Relaxed point defects in HgCdTe2 (I-42d)

Each is one defect in a periodic cell, named by the atoms that it adds and removes. Nearby atoms may have rearranged, and its site needn't be the most stable one. Unless it was free, the lattice is the bulk crystal's, which may come from another functional.

Cd in place of one Te atom (Cd13Hg12Te23, charge -2), relaxed in r2SCAN+rVV10:
48
Lattice="3.2587 -9.7762 -6.5282 3.2587 9.7762 -6.5282 9.7762 -3.2587 6.5282" pbc="T T T"
Cd 6.972 0.767 -10.401
Hg 6.396 -3.104 -9.887
Cd 9.56 -0.023 -9.712
Te 4.749 -4.79 -8.299
Te 4.983 1.643 -8.271
Te 8.132 -1.813 -7.996
Hg 4.476 -8.686 -6.722
Cd 6.307 -6.479 -6.652
Cd 6.421 6.567 -6.57
Cd 6.413 -0.059 -6.538
Hg 3.283 3.184 -6.541
Hg 9.859 -3.369 -6.325
Te 14.749 -4.632 -5.04
Te 8.058 -4.958 -4.889
Te 4.837 -1.743 -4.89
Te 8.085 1.588 -4.904
Te 4.836 4.901 -4.875
Te 11.446 -1.618 -4.823
Hg 4.76 -6.309 -4.3
Cd 6.472 3.241 -3.274
Hg 9.687 -6.584 -3.245
Cd 13.033 -3.351 -3.169
Hg 3.168 -0.224 -3.186
Hg 9.718 -0.016 -3.231
Hg 9.691 6.638 -3.213
Cd 6.425 -3.352 -3.146
Te 4.792 1.633 -1.654
Te 8.015 -8.186 -1.609
Te 4.723 -4.946 -1.564
Te 11.309 -4.933 -1.589
Te 1.404 -1.674 -1.578
Te 8.069 -1.651 -1.584
Te 11.394 1.61 -1.612
Te 8.124 4.845 -1.629
Te 11.422 -11.515 -1.536
Cd 9.784 -9.771 -0.062
Hg 6.461 -6.407 0.045
Hg 6.442 0.063 0.026
Cd 9.859 3.335 0.031
Hg 12.829 -6.679 0.105
Cd 9.711 -3.273 0.063
Te 8.156 1.669 1.609
Te 8.118 -4.902 1.739
Te 11.405 -1.677 1.672
Te 4.744 -1.55 1.658
Te 11.473 -8.458 1.772
Cd 9.85 -6.664 3.183
Cd 9.649 -0.085 3.276

Cd in place of one Te atom (Cd13Hg12Te23, charge -4), relaxed in r2SCAN+rVV10:
48
Lattice="3.2587 -9.7762 -6.5282 3.2587 9.7762 -6.5282 9.7762 -3.2587 6.5282" pbc="T T T"
Hg 6.101 1.543 -11.298
Hg 6.362 -3.118 -9.87
Cd 9.416 0.104 -9.885
Te 4.801 -4.824 -8.237
Te 4.95 1.746 -8.229
Te 8.119 -1.699 -8.099
Cd 6.134 -6.736 -6.595
Cd 6.423 0.01 -6.601
Hg 3.272 3.161 -6.523
Hg 9.79 -3.277 -6.385
Cd 5.187 -9.314 -5.975
Te 14.66 -4.776 -5.089
Te 8.013 -4.964 -5.014
Te 8.142 1.625 -4.968
Te 4.873 -1.668 -4.918
Te 11.503 -1.563 -4.891
Te 4.839 4.952 -4.911
Hg 5.317 -6.975 -3.865
Cd 6.551 3.322 -3.351
Hg 9.566 -6.56 -3.255
Hg 9.784 0.015 -3.287
Cd 6.442 -3.377 -3.221
Cd 13.118 -3.277 -3.239
Hg 3.225 -0.112 -3.207
Te 11.338 -4.883 -1.705
Te 8.091 -1.634 -1.663
Te 4.898 1.702 -1.743
Te 8.147 4.934 -1.676
Te 8.093 -8.266 -1.57
Te 4.699 -4.921 -1.637
Te 1.436 -1.548 -1.581
Te 11.384 1.65 -1.607
Te 11.558 -11.542 -1.445
Hg 6.491 -6.389 -0.068
Cd 3.22 -3.142 -0.056
Cd 9.971 -9.682 -0.01
Hg 12.862 -6.569 0.028
Cd 9.767 -3.236 -0.023
Hg 6.369 -0.004 -0.007
Cd 9.719 3.292 0.026
Te 8.188 -4.904 1.625
Te 8.068 1.622 1.619
Te 4.853 -1.628 1.727
Te 11.341 -1.627 1.689
Te 11.574 -8.247 1.832
Cd 9.833 -6.584 3.205
Hg 6.654 -3.096 3.296
Cd 9.613 -0.028 3.343

Cd in place of one Te atom (Cd13Hg12Te23, charge +1, atomic moments summing to 0.5 μB), loosely relaxed in r2SCAN+rVV10:
48
Lattice="3.2587 -9.7762 -6.5282 3.2587 9.7762 -6.5282 9.7762 -3.2587 6.5282" pbc="T T T"
Hg 6.372 -3.263 -9.878
Cd 9.849 -0.073 -9.543
Hg 6.479 3.392 -9.474
Te 4.771 -4.914 -8.169
Te 8.069 -1.725 -8.157
Te 4.817 1.56 -8.159
Cd 6.741 -6.277 -6.816
Hg 3.497 -9.573 -6.588
Cd 6.515 -0.01 -6.559
Hg 9.759 -3.318 -6.462
Hg 3.225 -3.222 -6.463
Cd 13.033 -0.08 -6.509
Cd 6.438 6.52 -6.48
Hg 9.781 3.238 -6.42
Te 14.686 -4.82 -5.006
Te 4.892 -1.611 -4.906
Te 11.352 -1.643 -4.873
Te 8.111 1.585 -4.886
Te 4.856 4.86 -4.86
Te 8.107 -4.972 -4.802
Cd 4.704 -8.24 -4.538
Cd 13.003 -3.328 -3.328
Cd 6.48 -3.234 -3.289
Hg 3.152 -0.075 -3.284
Cd 6.469 3.188 -3.265
Cd 13.026 3.169 -3.336
Hg 9.649 6.513 -3.295
Hg 9.862 -6.606 -3.244
Hg 9.72 -0.027 -3.207
Te 11.328 -11.454 -1.679
Te 1.587 -1.739 -1.68
Te 11.39 -4.893 -1.621
Te 8.096 -1.669 -1.606
Te 4.844 1.525 -1.638
Te 11.39 1.616 -1.648
Te 8.067 4.846 -1.643
Te 8.184 -8.123 -1.548
Te 4.96 -4.806 -1.507
Cd 9.741 -3.287 -0.002
Hg 13 0.019 0.021
Cd 9.791 3.29 -0.047
Hg 6.543 -0.002 0.059
Te 11.47 -8.264 1.64
Te 11.379 -1.659 1.612
Te 4.775 -1.556 1.627
Te 8.203 1.631 1.601
Te 8.138 -4.876 1.683
Cd 9.721 -0.085 3.245

Cd in place of one Te atom (Cd13Hg12Te23, charge -1, atomic moments summing to 0.6 μB), loosely relaxed in r2SCAN+rVV10:
48
Lattice="3.2587 -9.7762 -6.5282 3.2587 9.7762 -6.5282 9.7762 -3.2587 6.5282" pbc="T T T"
Cd 6.922 0.481 -10.368
Hg 6.357 -3.216 -9.911
Cd 9.662 -0.026 -9.703
Te 4.982 1.703 -8.316
Te 4.739 -4.801 -8.23
Te 8.086 -1.764 -8.052
Hg 4.524 -8.644 -6.775
Cd 6.303 -6.505 -6.59
Cd 6.385 0.019 -6.546
Hg 3.264 3.207 -6.527
Hg 9.767 -3.412 -6.332
Te 14.764 -4.64 -5.039
Te 4.83 -1.707 -4.93
Te 11.396 -1.656 -4.852
Te 8.106 1.614 -4.932
Te 4.871 4.902 -4.893
Te 7.969 -5.001 -4.831
Hg 4.637 -6.664 -4.061
Hg 9.724 -0.007 -3.266
Cd 6.507 3.241 -3.284
Hg 9.717 -6.609 -3.25
Cd 6.409 -3.261 -3.153
Cd 13.026 -3.326 -3.172
Hg 3.211 -0.205 -3.18
Te 4.814 1.676 -1.665
Te 8.053 -8.177 -1.58
Te 4.733 -4.914 -1.615
Te 11.292 -4.899 -1.607
Te 1.41 -1.631 -1.572
Te 8.08 -1.613 -1.59
Te 11.403 1.613 -1.637
Te 8.112 4.876 -1.628
Te 11.432 -11.52 -1.51
Cd 3.149 -3.188 -0.058
Cd 9.808 -9.783 -0.01
Hg 6.457 -6.373 0.014
Hg 6.46 0.116 -0.001
Cd 9.848 3.325 -0.024
Hg 12.767 -6.628 0.098
Cd 9.718 -3.225 0.064
Te 4.779 -1.542 1.611
Te 8.195 1.679 1.613
Te 8.13 -4.894 1.715
Te 11.417 -1.66 1.688
Te 11.532 -8.45 1.802
Cd 9.867 -6.642 3.189
Hg 6.464 -3.135 3.307
Cd 9.655 -0.086 3.305

One interstitial Cd atom (Cd33Hg32Te64, charge +2), relaxed in r2SCAN+rVV10:
129
Lattice="13.0349 13.0349 0 -13.0349 13.0349 0 0 13.0349 13.0564" pbc="T T T"
Hg 6.328 6.519 0.002
Hg 0.183 19.512 0.019
Cd -3.252 19.551 0.038
Te 1.642 14.648 1.544
Te -1.63 4.885 1.628
Te 1.623 8.142 1.609
Te -4.883 8.151 1.618
Te -8.157 11.4 1.633
Te -1.641 11.377 1.645
Te 4.889 11.419 1.559
Te -4.909 14.644 1.616
Te -11.393 14.669 1.618
Te 8.162 14.7 1.624
Te 4.896 17.931 1.621
Te -4.93 21.238 1.648
Te 1.643 21.233 1.645
Te -1.607 24.46 1.623
Te -8.158 17.87 1.664
Te -1.599 17.867 1.656
Hg 0.005 3.248 3.247
Cd -3.257 6.518 3.231
Cd 3.226 6.501 3.222
Cd -9.779 13.034 3.243
Cd -3.273 13.013 3.228
Cd 3.265 13.033 3.203
Cd 9.785 13.057 3.219
Cd 3.283 19.565 3.223
Hg -6.513 9.761 3.251
Hg 0.031 9.766 3.274
Hg -6.511 16.226 3.302
Hg 6.504 16.285 3.271
Cd -3.262 19.55 3.34
Hg 0.007 22.854 3.296
Hg 6.284 10.018 3.513
Hg 0.285 15.996 3.544
Te -1.623 8.134 4.869
Te -4.898 11.418 4.879
Te 1.641 11.439 4.873
Te -8.167 14.642 4.905
Te -1.696 14.647 4.922
Te 4.883 14.642 4.873
Te -11.405 17.924 4.881
Te -4.904 17.916 4.898
Te 8.146 17.942 4.868
Te 1.669 17.974 4.911
Te -8.176 21.126 4.906
Te -1.611 21.188 4.89
Te 4.886 21.18 4.88
Te -4.819 24.463 4.915
Te 1.65 24.462 4.903
Te -1.616 27.683 4.872
Cd 0.007 6.522 6.493
Hg -3.254 9.763 6.463
Hg 3.239 9.78 6.513
Cd -6.515 13.029 6.521
Cd -0.012 13.025 6.519
Cd 6.539 13.049 6.512
Hg 3.286 16.271 6.528
Hg 9.768 16.283 6.452
Cd -6.497 19.545 6.548
Cd -0.011 19.554 6.539
Cd 6.523 19.556 6.49
Hg 3.261 22.789 6.519
Cd 0.005 26.073 6.518
Hg 3.244 29.322 6.519
Hg -3.274 16.334 6.588
Hg -3.244 22.75 6.576
Te -1.652 11.407 8.134
Te 1.622 14.665 8.137
Te -8.141 17.914 8.139
Te 4.903 17.945 8.138
Te -11.401 21.165 8.147
Te 8.113 21.224 8.124
Te -8.131 24.444 8.119
Te -1.603 24.431 8.138
Te 4.887 24.444 8.137
Te -4.85 27.694 8.139
Te -1.591 30.918 8.103
Te -4.905 14.666 8.155
Te -1.612 17.938 8.174
Te -4.9 21.173 8.183
Te 1.622 21.185 8.151
Te 1.631 27.691 8.151
Hg 9.764 19.525 9.586
Cd 0.096 9.879 9.685
Hg 3.268 13.022 9.746
Cd 6.422 16.173 9.675
Hg -3.237 13.069 9.778
Cd 0.02 16.288 9.779
Hg -3.251 19.546 9.817
Hg 3.217 19.514 9.768
Hg -9.717 19.566 9.778
Cd -6.535 22.822 9.776
Cd 0.01 22.811 9.787
Cd 6.512 22.847 9.776
Hg -3.259 26.004 9.774
Hg 3.265 26.056 9.778
Cd 0.001 29.296 9.769
Cd 6.509 29.325 9.785
Te -1.623 14.691 11.412
Te -4.892 17.912 11.409
Te 1.622 17.918 11.426
Te -8.131 21.194 11.424
Te -1.624 21.202 11.414
Te 4.865 21.206 11.362
Te -4.889 24.42 11.414
Te 1.637 24.437 11.413
Te -11.392 24.457 11.422
Te 8.148 24.465 11.39
Te -8.157 27.687 11.425
Te -1.622 27.673 11.382
Te 4.884 27.703 11.41
Te -4.919 30.937 11.381
Te 1.656 30.934 11.359
Te -1.597 34.225 11.371
Hg 0.004 13.064 13.035
Cd -3.249 16.313 13.039
Cd 3.249 16.288 13.035
Hg -6.494 19.541 13.046
Hg -0.029 19.542 13.041
Cd -9.758 22.817 13.032
Cd -3.26 22.799 13.047
Cd 3.236 22.782 13.035
Cd 9.79 22.91 13.029
Hg -6.529 26.018 13.037
Hg -0.054 25.996 13.033
Hg 6.566 26.121 13.034
Cd -3.258 29.214 13.031
Cd 3.294 29.358 13.033

Te in place of one Cd atom (Cd31Hg32Te65, charge +2), relaxed in r2SCAN+rVV10:
128
Lattice="13.0349 13.0349 0 -13.0349 13.0349 0 0 13.0349 13.0564" pbc="T T T"
Hg 0.01 6.523 0.004
Cd -3.246 9.777 0.007
Cd 3.271 9.762 0.019
Hg 6.527 13.015 0.012
Hg -6.53 13.053 0.011
Cd -9.766 16.302 0.024
Cd -3.26 16.322 0.015
Cd 3.251 16.298 0.002
Hg -6.511 19.553 0.016
Cd -3.253 22.821 0.02
Hg -0.005 13.03 0.099
Te -1.647 4.907 1.628
Te -4.881 8.147 1.617
Te 1.635 8.153 1.637
Te -8.157 11.413 1.65
Te 4.876 11.417 1.637
Te -11.401 14.647 1.618
Te -4.87 14.668 1.624
Te 8.154 14.681 1.623
Te -8.15 17.938 1.645
Te -1.63 17.934 1.649
Te 4.878 17.931 1.631
Te -4.869 21.189 1.638
Te 1.653 21.181 1.615
Te -1.63 24.487 1.619
Te -1.649 11.396 1.661
Te 1.65 14.684 1.65
Hg 0.065 3.306 3.191
Hg 6.498 9.752 3.238
Cd 9.742 13.022 3.238
Hg -6.479 16.318 3.239
Hg 6.484 16.264 3.249
Hg -0.087 22.736 3.155
Cd -3.25 6.543 3.269
Cd 3.272 6.538 3.262
Hg -6.471 9.792 3.252
Hg 0.02 9.771 3.277
Cd -3.264 13.047 3.274
Cd 3.261 13.031 3.275
Cd -9.766 13.066 3.262
Hg -0.013 16.284 3.274
Cd 3.242 19.531 3.267
Cd -3.262 19.551 3.268
Te -1.752 27.841 4.843
Te -1.631 8.158 4.898
Te -4.87 11.41 4.904
Te 1.63 11.422 4.901
Te -8.104 14.656 4.874
Te -1.627 14.657 4.901
Te 4.878 14.669 4.906
Te -4.884 17.942 4.908
Te 1.636 17.918 4.9
Te 8.12 17.949 4.859
Te -11.42 17.967 4.892
Te -1.599 21.149 4.904
Te -8.138 21.184 4.907
Te 4.91 21.173 4.854
Te 1.687 24.324 4.91
Te -4.927 24.471 4.875
Hg -9.681 16.378 6.408
Hg -3.393 22.691 6.385
Cd -0.006 6.557 6.535
Hg 3.252 9.768 6.516
Cd 0.007 13.039 6.533
Cd 6.482 13.033 6.531
Cd -6.467 13.054 6.519
Hg -3.262 16.278 6.515
Cd 0.024 19.509 6.544
Cd -6.511 19.559 6.535
Cd 6.523 19.56 6.529
Te 0.014 26.08 6.534
Hg 3.256 16.284 6.555
Hg 9.778 22.797 6.554
Hg 9.654 16.44 6.658
Hg 3.412 22.627 6.702
Te -1.617 11.411 8.155
Te -4.873 14.665 8.174
Te 1.621 14.67 8.173
Te -8.137 17.941 8.171
Te -1.621 17.91 8.155
Te 4.893 17.943 8.154
Te 1.615 21.139 8.214
Te -11.41 21.198 8.167
Te -4.888 21.18 8.198
Te 8.149 21.172 8.169
Te -8.157 24.449 8.158
Te -1.722 24.414 8.178
Te 4.959 24.446 8.163
Te -4.938 27.713 8.175
Te -1.612 31.007 8.189
Te 1.802 27.745 8.254
Cd -0.006 9.784 9.791
Hg 3.265 13.048 9.794
Cd -6.504 16.287 9.776
Cd 0.008 16.299 9.799
Cd 6.486 16.323 9.816
Hg -3.233 19.508 9.803
Hg -9.783 19.572 9.796
Cd -6.537 22.833 9.782
Cd 0.031 22.802 9.817
Cd 6.555 22.792 9.818
Hg 9.79 26.04 9.8
Cd -0.013 29.34 9.788
Hg 3.294 19.512 9.856
Hg 3.382 25.912 9.947
Hg -3.339 26.216 9.93
Hg -3.264 32.614 9.854
Te -1.633 14.683 11.417
Te -4.893 17.917 11.423
Te 1.626 17.911 11.448
Te -8.137 21.196 11.423
Te -1.629 21.198 11.417
Te 4.901 21.2 11.439
Te -11.388 24.432 11.412
Te -4.894 24.434 11.435
Te 8.158 24.439 11.439
Te -8.154 27.718 11.436
Te 4.912 27.725 11.444
Te -4.892 30.96 11.436
Te 1.633 30.956 11.414
Te -1.616 34.251 11.448
Te 1.598 24.429 11.48
Te -1.584 27.736 11.473
Hg 0.01 13.03 12.987
Cd -3.252 16.297 13.046
Cd -9.76 22.822 13.047
Hg -0.013 32.563 13.047
Hg 6.513 32.576 13.053

One Cd vacancy (Cd31Hg32Te64, charge -2), relaxed in r2SCAN+rVV10:
127
Lattice="13.0349 13.0349 0 -13.0349 13.0349 0 0 13.0349 13.0564" pbc="T T T"
Cd -3.253 3.267 0.004
Hg -6.525 13.01 0.006
Hg 6.517 13.035 0.004
Cd -9.794 16.273 0.025
Hg -6.52 19.539 0.001
Hg 6.515 19.547 0
Cd -3.231 22.831 0.027
Cd 3.261 22.81 0.012
Hg -0.001 26.06 0.098
Te 1.636 8.149 1.625
Te -4.882 8.158 1.629
Te -1.627 11.42 1.62
Te 4.887 11.4 1.642
Te -4.886 14.67 1.63
Te 1.625 14.654 1.608
Te 8.177 14.663 1.643
Te -8.155 17.919 1.648
Te -1.639 17.925 1.64
Te 4.879 17.928 1.641
Te -4.879 21.188 1.634
Te 1.622 21.203 1.646
Te -1.624 4.881 1.65
Te -8.186 11.424 1.668
Te -11.403 14.68 1.688
Te -1.626 24.425 1.701
Hg -0.014 9.762 3.258
Cd -3.265 13.025 3.258
Cd 3.258 13.044 3.258
Hg -6.558 16.237 3.307
Hg 0.019 16.288 3.26
Hg 6.54 16.292 3.268
Cd -9.806 19.527 3.289
Cd 9.766 19.54 3.261
Cd -3.237 19.579 3.292
Cd 3.261 19.572 3.266
Hg -6.465 22.842 3.309
Hg 6.494 22.797 3.269
Cd -3.177 26.156 3.343
Hg 0.18 22.911 3.401
Cd 3.153 25.974 3.365
Hg -0.159 29.21 3.379
Te -1.629 8.131 4.902
Te -4.905 11.425 4.899
Te 1.63 11.413 4.895
Te -8.216 14.654 4.925
Te -1.632 14.662 4.894
Te 4.902 14.653 4.9
Te -11.417 17.881 4.892
Te -4.89 17.928 4.889
Te 1.628 17.947 4.904
Te 8.166 17.919 4.918
Te -8.146 21.181 4.886
Te -1.621 21.231 4.891
Te 4.86 21.201 4.925
Te -4.819 24.451 4.927
Te 1.403 24.691 5.121
Te -1.431 27.462 5.086
Hg 3.145 22.953 6.376
Hg -3.168 29.171 6.376
Cd 0.004 13.038 6.528
Hg -3.262 16.295 6.542
Hg 3.265 16.289 6.518
Cd -6.51 19.558 6.529
Cd 0 19.613 6.521
Cd 6.518 19.556 6.526
Hg -9.773 22.795 6.542
Hg 9.761 22.8 6.516
Cd -6.455 26.08 6.535
Cd 6.462 26.065 6.535
Cd 0.007 32.536 6.524
Hg -3.098 22.913 6.688
Hg 3.114 29.22 6.675
Te -1.356 24.668 7.925
Te 1.4 27.493 7.975
Te -8.154 17.909 8.129
Te -4.87 21.218 8.138
Te 1.626 21.247 8.137
Te -8.124 24.449 8.149
Te -1.622 30.892 8.123
Te -1.625 11.408 8.154
Te -4.905 14.664 8.159
Te 1.627 14.669 8.169
Te -1.611 17.944 8.151
Te 4.895 17.926 8.163
Te -11.419 21.174 8.164
Te 8.144 21.181 8.175
Te 4.847 24.447 8.162
Te -4.835 27.689 8.174
Cd -0.088 22.909 9.689
Hg -3.13 25.878 9.659
Hg 3.154 26.211 9.676
Cd 0.079 29.236 9.706
Hg -3.257 13.042 9.799
Cd -0.011 16.298 9.799
Hg -3.259 19.573 9.784
Hg 3.222 19.583 9.751
Cd -13.029 22.813 9.801
Cd -6.503 22.808 9.795
Cd 6.493 22.834 9.77
Hg -9.767 26.045 9.802
Cd -6.492 29.3 9.767
Cd 6.502 29.336 9.79
Hg -3.213 32.531 9.754
Hg 3.267 32.556 9.788
Te -1.614 14.665 11.444
Te -4.883 17.927 11.415
Te 1.637 17.923 11.422
Te -8.149 21.195 11.421
Te -1.615 21.228 11.392
Te 4.885 21.191 11.417
Te -11.417 24.448 11.446
Te 1.645 24.435 11.369
Te 8.151 24.433 11.425
Te -4.869 24.455 11.403
Te -8.146 27.713 11.427
Te -1.647 27.698 11.365
Te 4.877 27.698 11.408
Te -4.881 30.948 11.418
Te 1.617 30.929 11.402
Te -1.635 34.221 11.423
Hg -0.017 19.549 13.045
Cd -3.259 22.815 13.044
Cd 3.244 22.828 13.036
Hg -0.006 26.057 12.962
Cd -3.234 29.305 13.036
Cd 3.263 29.327 13.048
Hg 0.009 32.573 13.054

One Hg vacancy (Cd32Hg31Te64, charge -2), relaxed in r2SCAN+rVV10:
127
Lattice="13.0349 13.0349 0 -13.0349 13.0349 0 0 13.0349 13.0564" pbc="T T T"
Hg -0.014 6.423 0.006
Cd 3.268 9.779 0.011
Cd -3.256 16.295 0.009
Hg -6.513 19.546 0.011
Hg 0.012 19.627 0.009
Cd -9.838 16.189 0.103
Cd -3.167 22.925 0.098
Te -11.565 14.442 1.398
Te -1.424 24.674 1.374
Te -4.878 8.147 1.621
Te 1.628 8.136 1.611
Te -8.207 11.401 1.615
Te -1.637 11.406 1.638
Te 4.897 11.419 1.632
Te -4.896 14.655 1.612
Te 1.637 14.67 1.626
Te 8.22 14.657 1.61
Te -8.171 17.916 1.626
Te -1.625 17.942 1.624
Te 4.885 17.919 1.638
Te -4.847 21.21 1.608
Te 1.63 21.24 1.648
Te -1.627 4.826 1.654
Hg -12.841 16.148 3.13
Hg -0.2 22.928 3.112
Cd -3.144 25.953 3.149
Cd -3.24 6.494 3.239
Hg -6.547 9.791 3.227
Cd -9.871 13.122 3.163
Hg 6.56 16.242 3.23
Cd 3.237 19.568 3.241
Cd 3.254 6.514 3.267
Hg 0.024 9.762 3.27
Cd -3.267 13.045 3.265
Cd 3.26 13.028 3.268
Hg -6.53 16.282 3.259
Hg -0.013 16.291 3.266
Cd -3.258 19.565 3.264
Hg -6.489 22.802 3.261
Te 1.599 24.447 4.819
Te -1.601 27.686 4.818
Te -1.635 8.145 4.895
Te -4.883 11.399 4.894
Te 1.628 11.423 4.913
Te -8.167 14.639 4.869
Te -1.626 14.654 4.908
Te 4.887 14.669 4.897
Te -11.423 17.92 4.874
Te -4.886 17.933 4.888
Te 1.637 17.924 4.899
Te 8.156 17.921 4.89
Te -8.145 21.186 4.891
Te -1.607 21.195 4.871
Te 4.884 21.179 4.891
Te -4.857 24.475 4.862
Cd -6.517 13.032 6.519
Hg -9.781 16.284 6.498
Hg -3.266 16.288 6.545
Cd 6.523 19.549 6.527
Cd -13.026 19.555 6.53
Cd -6.515 19.554 6.523
Cd 0.002 19.553 6.527
Hg -3.267 22.795 6.497
Hg 3.21 22.842 6.476
Cd -6.511 26.063 6.521
Cd 0.005 26.069 6.468
Hg -3.218 29.266 6.479
Hg -3.21 9.805 6.578
Cd 0.003 13.036 6.584
Hg 3.21 16.233 6.575
Hg -9.767 22.803 6.553
Te -8.147 17.927 8.148
Te -1.618 24.445 8.13
Te 4.886 24.435 8.149
Te 1.616 27.698 8.15
Te -1.63 30.955 8.148
Te -1.617 11.432 8.228
Te 1.615 14.637 8.241
Te -4.886 14.652 8.174
Te -1.607 17.911 8.17
Te 4.888 17.918 8.155
Te -11.43 21.21 8.188
Te -4.896 21.189 8.162
Te 1.633 21.184 8.163
Te 8.149 21.187 8.169
Te -8.16 24.472 8.178
Te -4.89 27.705 8.161
Cd -6.517 16.294 9.783
Hg -3.259 19.531 9.787
Hg 3.23 19.505 9.823
Hg -9.775 19.558 9.789
Cd -6.539 22.813 9.782
Cd -0.014 22.807 9.782
Cd 6.533 22.827 9.81
Hg -3.26 26.039 9.783
Hg 3.268 26.076 9.788
Cd -6.542 29.307 9.812
Cd 0.008 29.335 9.787
Hg -3.217 32.607 9.822
Hg -3.143 13.208 9.917
Cd -0.115 16.198 9.882
Cd -12.924 22.913 9.896
Hg -9.919 25.856 9.941
Te -4.877 17.9 11.427
Te 1.625 17.855 11.434
Te -8.17 21.216 11.432
Te -1.617 21.174 11.427
Te 4.885 21.188 11.423
Te -4.904 24.439 11.427
Te 1.63 24.433 11.419
Te 8.202 24.44 11.401
Te -8.207 27.693 11.4
Te -1.63 27.707 11.418
Te 4.904 27.7 11.434
Te -4.885 30.954 11.42
Te 1.618 30.97 11.431
Te -1.624 34.281 11.432
Te -1.426 14.49 11.639
Te -11.656 24.629 11.682
Cd -3.155 16.223 12.947
Cd -9.893 22.887 12.943
Hg -6.525 19.541 13.04
Cd -3.254 22.807 13.038
Hg -6.598 26.067 13.036
Cd 3.262 29.334 13.04
Hg 6.596 26.046 13.051
Hg -0.002 26.06 13.055
